Relaxed structures from a DFT study of a Si vacancy near the interface of SiO2 on 4H-SiC(11-20)

They can include metastable forms and reference structures, such as a clean host or a free molecule. Learned potentials proposed many of the starting structures, and made any amorphous part.

A periodic cell (C160H8O114Si211, charge +1, net moment 1 μB), relaxed in HSE06:
493
Lattice="10.6618 10.0772 0 -10.6618 10.0772 0 0.455 0.5969 26.1351" pbc="T T T"
C 8.097 12.204 0.545
C -4.26 9.533 0.628
C 6.405 9.532 0.617
Si -7.871 10.239 0.637
Si 2.785 10.243 0.622
C -7.84 12.162 0.602
C -2.569 12.203 0.551
C 2.814 12.166 0.592
Si 4.563 5.2 0.738
C -6.127 7.088 0.677
C 4.539 7.088 0.661
Si -4.333 7.633 0.681
Si 6.33 7.633 0.68
Si -2.558 10.298 0.734
Si 8.108 10.3 0.73
Si 4.56 15.278 0.738
Si 1.019 2.645 0.779
C 0.926 4.541 0.794
C -4.337 4.608 0.838
Si -0.748 5.363 0.804
C -0.624 7.232 0.755
C -9.593 9.524 0.767
C 1.065 9.526 0.756
Si 1.012 12.725 0.777
Si -4.34 12.816 0.795
Si 6.322 12.817 0.779
C 0.923 14.621 0.8
Si -0.75 15.441 0.814
C -0.625 17.309 0.769
Si 1.162 7.682 0.897
C -4.334 14.686 0.853
Si 1.161 17.758 0.913
Si -1.647 2.738 2.147
Si 0.117 0.181 2.235
C -3.401 7.118 2.238
C 7.259 7.121 2.248
Si 3.704 7.727 2.24
Si -1.624 7.781 2.247
C -6.999 9.628 2.212
C 3.659 9.63 2.192
C -1.659 9.669 2.245
C 9.006 9.669 2.243
Si -5.223 10.239 2.177
Si 5.433 10.242 2.151
Si 0.113 10.259 2.229
Si -6.971 12.755 2.199
Si -1.651 12.818 2.152
Si 3.685 12.758 2.188
C 0.114 2.065 2.273
C -1.641 4.628 2.285
C 3.677 4.562 2.256
Si -3.42 5.234 2.323
Si 1.904 5.171 2.298
Si -6.96 7.723 2.266
C -5.207 12.131 2.286
C 0.108 12.143 2.271
C 5.448 12.127 2.262
C 3.671 14.641 2.255
C -1.646 14.709 2.294
Si -3.42 15.317 2.337
Si 1.898 15.25 2.305
Si -1.633 17.862 2.255
C 1.973 7.042 2.377
C 1.96 17.12 2.402
C -4.314 9.629 3.739
C 6.341 9.636 3.709
Si 2.783 10.26 3.737
C 2.779 12.15 3.741
C -2.537 12.181 3.737
C 8.124 12.171 3.726
Si 1.007 2.688 3.803
C -4.322 4.578 3.823
C 1.017 4.569 3.832
Si -0.754 5.215 3.818
Si 4.57 5.22 3.785
C -6.061 7.107 3.788
C -0.748 7.119 3.794
C 4.598 7.116 3.758
Si -4.291 7.741 3.777
Si 1.033 7.728 3.827
Si 6.348 7.763 3.768
C -9.646 9.617 3.777
C 1.015 9.619 3.766
Si -7.87 10.255 3.76
Si -2.544 10.284 3.77
Si 8.113 10.283 3.759
C -7.871 12.15 3.757
Si -4.314 12.785 3.804
Si 0.999 12.77 3.798
Si 6.341 12.765 3.783
C 0.999 14.651 3.834
Si -0.769 15.305 3.826
Si 4.569 15.284 3.789
C -0.8 17.205 3.829
Si 1.004 17.806 3.849
C -4.317 14.684 3.852
Si 0.123 0.172 5.313
C 0.121 2.059 5.333
Si -1.657 2.68 5.297
C -1.648 4.572 5.341
C 3.704 4.604 5.337
Si -3.421 5.208 5.339
Si 1.92 5.212 5.345
C -3.408 7.106 5.316
C 1.936 7.106 5.35
Si -6.972 7.73 5.318
Si -1.637 7.738 5.321
Si 3.707 7.752 5.28
C -6.978 9.622 5.301
C -1.653 9.632 5.306
C 3.672 9.63 5.273
C 9.004 9.632 5.301
Si 5.443 10.243 5.255
Si -5.201 10.258 5.295
Si 0.124 10.255 5.308
C 5.455 12.134 5.314
C -5.197 12.163 5.339
C 0.114 12.151 5.332
Si -6.976 12.782 5.305
Si -1.66 12.792 5.299
Si 3.676 12.764 5.288
C 3.68 14.655 5.323
Si 1.906 15.284 5.346
C 7.107 7.219 5.444
C -1.671 14.694 5.351
Si -3.45 15.358 5.38
C 1.9 17.18 5.367
Si -1.712 17.837 5.36
C 6.142 7.901 6.469
Si 4.626 5.275 6.847
C -6.076 7.099 6.843
C 4.766 7.213 6.772
Si -4.3 7.728 6.844
C 6.31 9.431 6.758
C -4.31 9.621 6.835
C 1.02 9.621 6.844
Si -7.866 10.249 6.84
Si 2.794 10.249 6.822
Si 8.084 10.186 6.824
Si -2.535 10.254 6.843
C -7.868 12.145 6.837
C 2.79 12.14 6.829
C 8.102 12.097 6.838
C -2.535 12.156 6.848
Si 6.344 12.754 6.845
Si 1.014 2.684 6.863
C -4.309 4.567 6.866
C 1.029 4.573 6.873
Si -0.747 5.205 6.86
C -0.734 7.104 6.851
Si 1.043 7.732 6.861
C -9.65 9.612 6.854
Si -4.304 12.78 6.876
Si 1.015 12.765 6.863
C -4.283 14.707 6.916
C 1.018 14.655 6.88
Si -0.753 15.286 6.868
Si 4.58 15.279 6.853
C -0.8 17.179 6.887
Si 1.016 17.806 6.887
Si 3.77 7.742 8.325
Si 5.471 10.178 8.327
C 0.118 2.047 8.402
Si -1.657 2.668 8.375
C -1.638 4.56 8.383
C 3.716 4.601 8.372
Si -3.41 5.199 8.389
Si 1.934 5.209 8.391
C -3.401 7.097 8.374
C 1.981 7.104 8.367
Si -6.96 7.721 8.375
Si -1.625 7.725 8.379
C -6.974 9.612 8.374
C -1.642 9.617 8.376
C 3.69 9.612 8.361
C 8.982 9.574 8.381
Si -5.198 10.246 8.376
Si 0.134 10.246 8.385
C -5.197 12.148 8.4
C 0.131 12.143 8.408
C 5.472 12.09 8.37
Si 3.691 12.742 8.365
Si -6.973 12.776 8.366
Si -1.643 12.755 8.394
C 3.7 14.636 8.388
C -1.619 14.664 8.416
Si 1.926 15.274 8.408
C 1.921 17.173 8.404
Si -1.603 17.784 8.449
Si 0.126 20.308 8.388
Si -3.38 15.251 8.454
Si 1.018 2.682 9.942
C -4.294 4.555 9.921
C 1.045 4.571 9.927
Si -0.732 5.197 9.907
Si 4.598 5.194 9.919
C -6.06 7.088 9.893
C -0.709 7.095 9.899
C 4.661 7.084 9.853
Si -4.284 7.719 9.907
Si 1.068 7.723 9.906
Si 6.427 7.689 9.941
C -9.645 9.614 9.927
C -4.308 9.613 9.911
C 1.028 9.614 9.917
C 6.378 9.565 9.875
Si -7.862 10.242 9.911
Si -2.53 10.237 9.914
Si 2.803 10.234 9.902
Si 8.134 10.235 9.92
C -7.866 12.139 9.893
C -2.532 12.136 9.928
C 2.799 12.123 9.894
C 8.127 12.122 9.919
Si -4.305 12.747 9.943
Si 6.352 12.74 9.917
C 1.049 14.642 9.949
Si 4.596 15.268 9.92
Si 1.057 17.802 9.941
Si 1.028 12.754 9.951
C -4.284 14.655 9.96
Si -0.715 15.267 9.95
C -0.721 17.16 9.953
C -1.614 4.568 11.439
C 3.715 4.557 11.45
C -3.363 7.093 11.426
C 1.967 7.094 11.431
Si -6.94 7.705 11.424
Si -1.589 7.723 11.44
Si 3.742 7.704 11.405
C -6.975 9.598 11.446
C -1.64 9.611 11.441
C 3.698 9.587 11.431
Si -5.209 10.242 11.448
Si 5.458 10.224 11.434
Si 3.683 12.741 11.423
Si -6.984 12.751 11.427
C 0.122 2.073 11.504
Si -1.648 2.682 11.454
Si -3.392 5.193 11.45
Si 1.946 5.2 11.462
C 7.323 7.08 11.452
C 9.022 9.611 11.451
Si 0.136 10.245 11.462
C -5.207 12.138 11.479
C 0.126 12.144 11.507
C 5.461 12.117 11.458
Si -1.642 12.751 11.468
C -1.606 14.639 11.467
C 3.714 14.624 11.455
Si -3.377 15.263 11.493
Si 1.951 15.274 11.482
C 1.947 17.17 11.463
Si -1.578 17.806 11.489
Si 0.134 20.331 11.473
C -5.993 7.026 12.889
C 4.676 7.024 12.877
Si -4.259 7.729 12.941
C -7.915 12.105 12.903
C 2.751 12.098 12.898
C -4.268 4.556 13.002
C 1.098 4.615 13.032
Si 4.615 5.147 12.998
Si -0.695 5.222 12.952
C -0.682 7.103 12.978
Si 1.1 7.733 12.99
Si 6.402 7.731 12.955
C -4.343 9.621 12.975
C 1.018 9.608 12.989
C 6.322 9.616 12.966
Si -7.882 10.226 12.983
Si -2.563 10.214 12.976
Si 2.783 10.22 12.971
Si 8.099 10.22 12.982
C -2.564 12.112 12.991
C 8.099 12.114 12.983
Si 6.345 12.75 13.02
Si -4.318 12.75 13.038
C -4.267 14.634 13.025
C 1.101 14.687 13.049
Si 4.615 15.224 12.997
Si -0.688 15.296 12.98
C -0.682 17.18 13.015
Si 1.098 17.814 13.018
C 1.013 19.69 13.002
Si 1.029 2.718 13.056
Si 1.034 12.787 13.058
Si -1.67 2.726 14.43
Si -6.782 7.675 14.389
Si 3.876 7.674 14.376
C -1.655 9.545 14.448
Si -7.079 12.665 14.426
Si 3.586 12.662 14.421
Si -1.668 12.796 14.438
C -1.608 4.604 14.457
Si -3.36 5.292 14.48
C -3.38 7.152 14.485
C 2.096 7.199 14.511
C 7.28 7.152 14.496
Si -1.619 7.69 14.504
C -6.932 9.518 14.477
C 3.731 9.514 14.464
C 9.001 9.551 14.461
Si 0.053 10.207 14.492
C 5.372 12.109 14.546
C -1.609 14.678 14.478
Si -3.359 15.369 14.503
C 2.099 17.276 14.53
Si -1.622 17.772 14.534
Si 0.049 20.291 14.503
C 0.074 2.034 14.584
C 3.741 4.491 14.575
Si 2.01 5.32 14.581
Si -5.202 10.213 14.568
Si 5.457 10.214 14.558
C -5.293 12.11 14.559
C 0.077 12.105 14.583
C 3.743 14.564 14.577
Si 2.014 15.395 14.596
H -2.145 9.918 15.355
H 8.509 9.933 15.363
H 2.892 12.148 15.617
H -7.776 12.158 15.623
O -5.88 7.262 15.719
O 4.775 7.26 15.709
O -4.214 4.999 15.839
O 0.978 5.051 15.804
O -0.938 6.916 15.824
O -7.587 9.475 15.784
O -4.44 9.459 15.814
O 0.58 9.456 15.838
O 3.076 9.47 15.769
O 6.213 9.461 15.807
O 5.495 12.757 15.84
O 0.979 15.131 15.818
O 0.578 19.534 15.846
Si -0.627 5.309 15.892
Si 1.802 8.402 15.944
O 8.468 12.417 15.949
O -5.175 12.763 15.851
O -4.219 15.08 15.857
Si -0.626 15.383 15.913
O -0.949 16.989 15.853
O 0.345 2.431 15.971
Si -4.346 7.816 15.963
Si 6.305 7.819 15.965
O -2.188 12.406 15.957
O 0.351 12.503 15.969
Si -5.661 14.35 15.984
Si 5.009 14.343 15.977
Si 1.804 18.483 15.957
Si -0.965 2.809 16.929
Si -0.956 12.875 16.933
O -1.045 4.428 17.194
O -1.038 14.492 17.21
O 1.675 7.62 17.337
O 1.673 17.699 17.349
O 4.365 4.593 17.415
O -3.711 7.491 17.421
O 6.94 7.497 17.422
O 4.376 14.66 17.411
O -0.973 2.084 18.332
O -0.956 12.144 18.334
Si 1.713 7.804 18.94
Si -3.507 8.118 18.917
Si 7.151 8.123 18.918
O -2.073 8.878 18.985
O 8.589 8.876 18.985
Si -6.12 14.365 18.985
Si 4.545 14.364 18.983
Si 1.712 17.886 18.951
O -4.824 9.034 19.139
O 5.838 9.044 19.14
O -7.385 8.073 19.242
O 3.281 8.066 19.228
O 0.6 8.915 19.334
O -6.69 12.912 19.3
O 3.978 12.911 19.303
O 0.599 18.998 19.339
O -4.56 14.404 19.369
O 6.104 14.41 19.371
O -6.916 10.46 19.639
O 3.731 10.456 19.624
O 1.386 6.481 19.821
O 1.383 16.563 19.832
Si -1.345 2.132 19.901
O 3.733 5.35 19.863
Si -6.261 9.034 19.87
Si 4.396 9.035 19.86
Si -1.337 12.205 19.901
O 3.729 15.43 19.851
Si -0.843 9.219 20.003
Si -0.845 19.298 20.005
O -3.474 7.078 20.143
O 7.183 7.08 20.14
O -2.884 12.562 20.124
O 7.77 12.56 20.134
O 1.711 1.982 20.277
Si -7.358 11.836 20.267
Si 3.303 11.832 20.262
O 1.711 12.061 20.275
O 9.671 10.754 20.448
O -0.985 10.751 20.455
Si -3.784 13.784 20.647
O -0.487 3.216 20.727
O -0.484 13.294 20.726
Si 6.873 13.787 20.651
Si 2.458 5.718 20.776
Si 2.462 15.796 20.776
Si 0.993 2.991 21.313
O -2.932 4.879 21.341
Si 0.995 13.07 21.312
O -2.932 14.958 21.335
O 1.755 4.409 21.385
O -0.939 8.433 21.402
O -6.069 8.66 21.428
O 4.586 8.66 21.418
O 1.761 14.486 21.385
O -0.936 18.514 21.406
Si -3.494 6.364 21.593
Si -3.495 16.442 21.59
O -6.938 11.887 21.822
O 3.726 11.87 21.816
O -4.83 13.31 21.759
O 5.818 13.321 21.758
O 3.012 6.622 22.005
O 3.019 16.695 22.006
O -5.008 6.378 22.176
O 5.651 6.378 22.167
Si -6.262 7.378 22.392
Si 4.397 7.378 22.383
O -2.559 7.025 22.731
Si -5.653 12.3 22.686
Si 5.004 12.301 22.682
O -2.56 17.104 22.728
O 1.006 2.333 22.801
Si -1.679 8.372 22.827
O 1.006 12.414 22.801
Si -1.677 18.448 22.83
O -4.765 11.013 23.023
O 5.905 11.023 23.018
O -2.672 9.596 23.158
O 7.993 9.596 23.156
O -6.287 7.89 23.922
O 4.381 7.894 23.911
Si 7.196 10.755 23.946
O -0.542 8.291 23.983
Si -3.472 10.75 23.953
O -2.591 12.112 23.972
O 8.085 12.113 23.966
O 4.527 13.005 24.044
O -0.542 18.363 23.99
O -0.621 3.788 24.084
O -6.118 13.005 24.051
O -0.633 13.861 24.081
Si 0.857 3.149 24.183
Si 0.849 13.231 24.181
O 2.224 4.03 24.37
O 2.212 14.119 24.369
O -3.072 4.568 24.468
O -3.078 14.644 24.48
Si -2.016 3.316 24.776
Si -2.024 13.39 24.782
Si 3.641 3.674 25.14
Si 3.631 13.759 25.134
Si -6.718 8.353 25.394
Si 3.946 8.356 25.381
Si -0.375 8.987 25.421
O -4.189 10.48 25.412
O 6.479 10.477 25.402
Si -0.37 19.061 25.428
Si -2.902 5.801 25.533
O -3.228 7.42 25.493
O 7.446 7.417 25.5
O -6.804 9.989 25.504
O 3.857 9.993 25.491
Si -2.898 15.875 25.545
O 4.315 5.099 25.56
O 0.951 9.961 25.552
O -1.527 10.118 25.553
O 9.141 10.117 25.552
O 0.755 12.542 25.649
O 4.31 15.18 25.557
O 0.956 20.034 25.562
O 0.764 2.459 25.65
O -1.295 5.657 25.71
O 2.46 7.753 25.718
H 6.009 12.975 25.748
O -1.291 15.729 25.717
O 2.459 17.825 25.736
H -4.662 12.974 25.77
H 1.906 5.537 26.059
H 1.9 15.62 26.065

A periodic cell (C160H8O114Si211, net moment 2 μB), relaxed in HSE06:
493
Lattice="10.6618 10.0772 0 -10.6618 10.0772 0 0.455 0.5969 26.1351" pbc="T T T"
C 8.091 12.199 0.546
C -4.264 9.527 0.628
C 6.401 9.528 0.62
Si -7.877 10.234 0.64
Si 2.782 10.239 0.624
C -7.846 12.158 0.6
C -2.572 12.199 0.55
C 2.81 12.163 0.594
Si 4.559 5.196 0.737
C -6.133 7.083 0.68
C 4.535 7.084 0.658
Si -4.339 7.628 0.684
Si 6.327 7.628 0.682
Si -2.562 10.294 0.736
Si 8.103 10.295 0.735
Si 4.554 15.273 0.743
Si 1.013 2.64 0.78
C 0.92 4.536 0.792
C -4.342 4.603 0.84
Si -0.754 5.359 0.805
C -0.629 7.229 0.753
C -9.598 9.519 0.77
C 1.061 9.523 0.756
Si 1.008 12.722 0.782
Si -4.344 12.812 0.795
Si 6.317 12.812 0.783
C 0.919 14.617 0.804
Si -0.755 15.437 0.82
C -0.631 17.305 0.775
Si 1.157 7.679 0.897
C -4.338 14.682 0.85
Si 1.155 17.754 0.921
Si 0.112 0.177 2.241
Si -1.652 2.734 2.151
C -3.406 7.112 2.238
C 7.253 7.116 2.248
Si 3.7 7.723 2.24
Si -1.628 7.776 2.248
C -7.004 9.623 2.212
C 3.656 9.626 2.192
C -1.662 9.664 2.245
C 9 9.665 2.246
Si -5.228 10.233 2.178
Si 5.43 10.237 2.157
Si 0.11 10.255 2.232
Si -6.976 12.75 2.199
Si -1.656 12.814 2.157
Si 3.68 12.753 2.192
C 0.109 2.061 2.273
C -1.646 4.625 2.285
C 3.672 4.557 2.252
Si -3.425 5.229 2.326
Si 1.9 5.167 2.297
Si -6.967 7.718 2.272
C -5.212 12.124 2.281
C 0.104 12.139 2.273
C 5.444 12.123 2.264
C 3.665 14.637 2.258
C -1.651 14.705 2.297
Si 1.891 15.246 2.313
Si -3.426 15.312 2.339
Si -1.639 17.857 2.266
C 1.969 7.038 2.374
C 1.953 17.116 2.409
C -4.318 9.62 3.736
C 6.338 9.63 3.712
Si 2.782 10.256 3.741
C 2.775 12.146 3.742
C -2.542 12.175 3.737
C 8.12 12.168 3.727
Si 1.003 2.684 3.805
C -4.327 4.574 3.825
C 1.012 4.565 3.829
Si -0.758 5.212 3.819
Si 4.566 5.214 3.784
C -6.07 7.103 3.793
C -0.751 7.115 3.791
C 4.593 7.111 3.754
Si -4.297 7.735 3.78
Si 1.031 7.725 3.827
Si 6.344 7.755 3.774
C -9.652 9.614 3.78
C 1.013 9.616 3.766
Si -7.877 10.249 3.763
Si -2.548 10.279 3.773
Si 8.11 10.278 3.767
C -7.877 12.144 3.755
Si -4.321 12.776 3.805
Si 0.994 12.766 3.804
Si 6.337 12.761 3.788
C 0.992 14.648 3.838
C -4.323 14.675 3.847
Si -0.778 15.302 3.837
Si 4.562 15.28 3.795
C -0.81 17.202 3.841
Si 0.993 17.802 3.86
Si 0.117 0.17 5.321
C 0.118 2.059 5.334
Si -1.659 2.681 5.301
C -1.65 4.572 5.34
C 3.697 4.596 5.33
Si -3.424 5.206 5.342
Si 1.919 5.209 5.343
C -3.41 7.103 5.315
C 1.935 7.103 5.345
Si -6.989 7.724 5.326
Si -1.638 7.734 5.322
Si 3.708 7.746 5.281
C -6.986 9.613 5.302
C -1.655 9.626 5.305
C 3.672 9.626 5.274
C 8.999 9.631 5.306
Si -5.209 10.246 5.293
Si 5.445 10.237 5.265
Si 0.123 10.252 5.311
C -5.205 12.14 5.329
C 0.111 12.147 5.334
C 5.452 12.132 5.317
Si -6.978 12.774 5.304
Si -1.665 12.789 5.306
Si 3.672 12.762 5.293
C 3.671 14.653 5.325
C 7.098 7.21 5.443
C -1.678 14.689 5.357
Si -3.461 15.342 5.387
Si 1.893 15.283 5.356
C 1.878 17.179 5.381
Si -1.724 17.831 5.385
C 6.142 7.891 6.474
Si 4.631 5.259 6.842
C -6.082 7.096 6.845
C -0.732 7.103 6.85
C 4.766 7.204 6.763
Si -4.305 7.724 6.845
C 6.315 9.427 6.766
C -4.313 9.613 6.833
C 1.022 9.616 6.843
Si -7.872 10.243 6.843
Si -2.536 10.247 6.844
Si 2.797 10.246 6.826
Si 8.091 10.195 6.838
C -7.868 12.141 6.836
C -2.538 12.142 6.848
C 2.786 12.14 6.83
C 8.1 12.107 6.838
Si 6.342 12.757 6.848
Si 1.017 2.688 6.865
C -4.313 4.569 6.866
C 1.031 4.576 6.871
Si -0.745 5.205 6.86
Si 1.049 7.728 6.862
C -9.655 9.614 6.858
Si -4.312 12.76 6.868
Si 1.008 12.767 6.868
C -4.301 14.65 6.892
C 1.003 14.658 6.884
Si -0.779 15.296 6.891
Si 4.575 15.278 6.856
C -0.857 17.191 6.935
Si 0.972 17.805 6.91
Si 3.794 7.737 8.327
Si 5.478 10.185 8.339
C 0.128 2.064 8.404
Si -1.652 2.674 8.378
C -1.636 4.566 8.382
C 3.72 4.597 8.37
Si -3.41 5.2 8.39
Si 1.943 5.21 8.39
C -3.401 7.096 8.374
C 1.993 7.104 8.365
Si -6.971 7.719 8.376
Si -1.623 7.722 8.379
C -6.978 9.608 8.375
C -1.64 9.611 8.375
C 3.696 9.612 8.359
C 9.008 9.633 8.385
Si -5.201 10.238 8.377
Si 0.138 10.241 8.385
Si 10.786 10.248 8.391
C -5.199 12.132 8.399
C 0.133 12.13 8.409
C 5.471 12.099 8.37
Si -1.644 12.749 8.396
Si 3.69 12.744 8.366
Si -6.968 12.773 8.366
C -1.624 14.631 8.418
C 3.694 14.637 8.389
Si -3.408 15.22 8.439
Si 1.916 15.275 8.41
C 1.912 17.173 8.407
Si -1.74 17.833 8.523
C 4.731 7.093 9.826
Si 6.571 7.717 9.839
Si 1.025 2.689 9.942
C -4.295 4.561 9.922
C 1.051 4.576 9.927
Si -0.726 5.2 9.906
Si 4.625 5.202 9.909
C -6.062 7.088 9.893
C -0.702 7.095 9.898
Si -4.286 7.717 9.906
Si 1.08 7.721 9.903
C -9.644 9.618 9.928
C -4.308 9.606 9.912
C 1.034 9.611 9.916
C 6.378 9.607 9.889
Si -7.864 10.241 9.912
Si -2.529 10.231 9.914
Si 2.811 10.233 9.9
Si 8.136 10.26 9.918
C -7.863 12.138 9.894
C -2.532 12.122 9.93
C 2.8 12.123 9.895
C 8.131 12.145 9.925
Si -4.307 12.733 9.948
Si 6.353 12.746 9.921
Si 1.026 12.754 9.949
C 1.042 14.641 9.95
Si -0.73 15.272 9.939
Si 4.593 15.27 9.92
Si 1.039 17.802 9.939
C -4.289 14.608 9.968
C -0.724 17.164 9.954
C -1.609 4.575 11.44
C 3.723 4.56 11.442
Si -3.389 5.195 11.449
C -3.359 7.093 11.426
C 1.992 7.097 11.421
C 7.333 7.077 11.44
Si -6.944 7.704 11.423
Si -1.583 7.722 11.438
Si 3.785 7.704 11.374
C -6.974 9.594 11.447
C -1.636 9.607 11.44
C 3.708 9.59 11.427
Si 5.467 10.235 11.426
Si 3.685 12.745 11.423
Si -6.977 12.752 11.424
C 0.126 2.078 11.505
Si -1.643 2.69 11.455
Si 1.959 5.204 11.457
C 9.025 9.615 11.45
Si -5.209 10.236 11.451
Si 0.14 10.244 11.458
C -5.208 12.122 11.485
C 0.128 12.142 11.507
C 5.461 12.13 11.465
Si -1.642 12.75 11.463
C -1.606 14.635 11.464
C 3.712 14.628 11.455
Si -3.378 15.263 11.474
Si 1.947 15.277 11.478
C 1.945 17.172 11.461
Si -1.576 17.801 11.486
Si 0.135 20.332 11.471
Si -0.687 5.225 12.949
C -5.99 7.026 12.888
C 4.686 7.025 12.867
Si -4.254 7.727 12.94
Si 6.414 7.729 12.929
C -7.911 12.107 12.902
C 2.753 12.098 12.898
C -4.264 4.56 13.004
C 1.106 4.618 13.029
Si 4.624 5.149 12.988
C -0.671 7.105 12.975
Si 1.116 7.734 12.979
C -4.339 9.616 12.977
C 1.026 9.608 12.986
C 6.328 9.619 12.963
Si -7.88 10.227 12.982
Si -2.559 10.213 12.973
Si 2.792 10.218 12.963
Si 8.104 10.221 12.978
C -2.561 12.109 12.991
C 8.102 12.118 12.984
Si -4.316 12.749 13.034
Si 6.347 12.754 13.02
C -4.262 14.631 13.021
C 1.102 14.686 13.048
Si 4.617 15.226 12.994
Si -0.689 15.296 12.974
C -0.675 17.181 13.02
Si 1.099 17.814 13.015
C 1.017 19.692 13.003
Si 1.035 2.72 13.052
Si 1.036 12.787 13.055
Si -1.666 2.728 14.427
Si -6.778 7.676 14.387
Si 3.886 7.674 14.362
C -1.649 9.545 14.446
Si -7.074 12.668 14.421
Si 3.589 12.661 14.419
Si -1.666 12.796 14.434
C -1.602 4.607 14.457
Si -3.354 5.293 14.479
C -3.372 7.152 14.485
C 2.106 7.199 14.506
C 7.284 7.154 14.486
Si -1.609 7.692 14.5
C -6.927 9.518 14.477
C 3.738 9.514 14.458
C 9.005 9.553 14.461
Si 0.06 10.206 14.487
C 5.375 12.11 14.546
C -1.607 14.677 14.476
Si -3.357 15.37 14.493
C 2.104 17.277 14.53
Si -1.619 17.772 14.53
Si 0.052 20.291 14.501
C 0.078 2.036 14.584
C 3.748 4.493 14.57
Si 2.018 5.322 14.575
Si -5.197 10.213 14.566
Si 5.465 10.213 14.55
C -5.288 12.11 14.558
C 0.08 12.105 14.582
C 3.745 14.564 14.577
Si 2.014 15.396 14.592
H -2.138 9.918 15.352
H 8.512 9.934 15.363
H -7.77 12.163 15.621
H 2.896 12.151 15.618
O -5.874 7.262 15.718
O 4.779 7.26 15.702
O -4.21 5 15.839
O 0.986 5.054 15.801
O -0.931 6.918 15.824
O -7.582 9.475 15.785
O -4.436 9.46 15.815
O 0.586 9.455 15.835
O 3.081 9.473 15.764
O 6.217 9.462 15.805
O 5.498 12.758 15.842
O 0.98 15.134 15.818
O 0.582 19.537 15.848
Si -0.619 5.311 15.888
Si 1.811 8.403 15.934
O 8.471 12.423 15.949
O -5.168 12.765 15.85
O -4.213 15.084 15.854
Si -0.626 15.384 15.908
O -0.951 16.99 15.856
O 0.349 2.432 15.972
Si -4.34 7.817 15.957
Si 6.31 7.818 15.951
O -2.184 12.406 15.956
O 0.355 12.501 15.969
Si 5.012 14.344 15.972
Si -5.654 14.352 15.975
Si 1.807 18.484 15.953
Si -0.961 2.814 16.925
Si -0.953 12.877 16.929
O -1.035 4.433 17.194
O -1.034 14.493 17.209
O 1.681 7.623 17.332
O 1.678 17.704 17.349
O 4.372 4.593 17.41
O -3.711 7.492 17.421
O 6.941 7.499 17.416
O 4.382 14.663 17.41
O -0.974 2.088 18.331
O -0.957 12.148 18.333
Si 1.716 7.804 18.933
Si -3.506 8.115 18.915
Si 7.153 8.119 18.91
Si 1.713 17.886 18.949
O -2.072 8.877 18.987
O 8.59 8.874 18.988
Si -6.117 14.365 18.978
Si 4.548 14.366 18.98
O -4.82 9.032 19.149
O 5.842 9.042 19.143
O -7.384 8.074 19.248
O 3.281 8.07 19.231
O 0.602 8.912 19.334
O -6.698 12.918 19.299
O 3.972 12.917 19.305
O 0.601 18.996 19.344
O -4.557 14.396 19.367
O 6.106 14.405 19.374
O -6.909 10.462 19.633
O 3.742 10.46 19.622
O 1.39 6.479 19.813
O 1.386 16.56 19.827
Si -1.343 2.133 19.899
O 3.743 5.355 19.857
Si -6.26 9.035 19.873
Si 4.399 9.036 19.86
Si -1.335 12.205 19.898
O 3.737 15.433 19.852
Si -0.841 9.218 20.002
Si -0.845 19.298 20.006
O -3.47 7.072 20.14
O 7.185 7.073 20.133
O -2.882 12.557 20.131
O 7.772 12.558 20.142
O 1.71 1.974 20.278
Si -7.358 11.835 20.264
Si 3.305 11.833 20.262
O 1.712 12.055 20.277
O 9.673 10.755 20.446
O -0.981 10.751 20.452
Si -3.785 13.779 20.648
O -0.484 3.218 20.724
O -0.481 13.293 20.725
Si 6.872 13.784 20.656
Si 2.464 5.718 20.767
Si 2.465 15.796 20.772
Si 0.995 2.99 21.31
O -2.935 4.877 21.345
Si 0.997 13.068 21.312
O -2.935 14.955 21.336
O 1.763 4.405 21.373
O -0.937 8.435 21.402
O -6.075 8.664 21.433
O 4.585 8.663 21.418
O 1.766 14.482 21.378
O -0.935 18.517 21.409
Si -3.494 6.364 21.592
Si -3.496 16.441 21.585
O -6.938 11.881 21.819
O 3.726 11.869 21.816
O -4.834 13.308 21.758
O 5.816 13.319 21.761
O 3.012 6.621 21.998
O 3.017 16.695 22.005
O -5.009 6.383 22.173
O 5.65 6.38 22.163
Si -6.265 7.379 22.395
Si 4.395 7.379 22.381
O -2.559 7.026 22.728
Si -5.656 12.297 22.686
Si 5.002 12.299 22.686
O -2.561 17.103 22.722
O 1.004 2.336 22.798
Si -1.68 8.374 22.827
O 1.006 12.415 22.801
Si -1.679 18.448 22.833
O -4.765 11.013 23.023
O 5.902 11.021 23.02
O -2.676 9.595 23.155
O 7.989 9.594 23.155
O -6.293 7.886 23.925
O 4.375 7.893 23.909
O -0.544 8.291 23.982
Si -3.474 10.749 23.956
Si 7.194 10.752 23.951
O -2.592 12.111 23.971
O 8.08 12.11 23.966
O -6.127 13.002 24.048
O 4.523 13.003 24.045
O -0.548 18.36 23.994
O -0.627 3.784 24.083
O -0.635 13.858 24.078
Si 0.852 3.148 24.183
Si 0.847 13.23 24.183
O 2.219 4.029 24.367
O 2.21 14.117 24.368
O -3.077 4.564 24.469
O -3.078 14.643 24.478
Si -2.021 3.313 24.781
Si -2.026 13.388 24.785
Si 3.635 3.671 25.141
Si 3.627 13.755 25.139
Si -6.724 8.348 25.4
Si 3.942 8.354 25.382
Si -0.379 8.985 25.424
O -4.193 10.476 25.411
O 6.475 10.474 25.404
Si -0.377 19.056 25.435
Si -2.908 5.797 25.536
O -3.235 7.415 25.492
O 7.443 7.414 25.499
O -6.809 9.985 25.504
O 3.853 9.99 25.489
Si -2.901 15.871 25.547
O 0.76 2.455 25.648
O 4.312 5.095 25.556
O 0.944 9.961 25.552
O -1.534 10.115 25.552
O 9.134 10.114 25.553
O 0.753 12.541 25.649
O 4.307 15.177 25.558
O 0.949 20.029 25.565
O -1.301 5.654 25.71
O 2.454 7.751 25.715
H 6.005 12.972 25.75
O -1.294 15.724 25.72
O 2.453 17.822 25.74
H -4.662 12.973 25.765
H 1.899 5.532 26.057
H 1.897 15.616 26.069
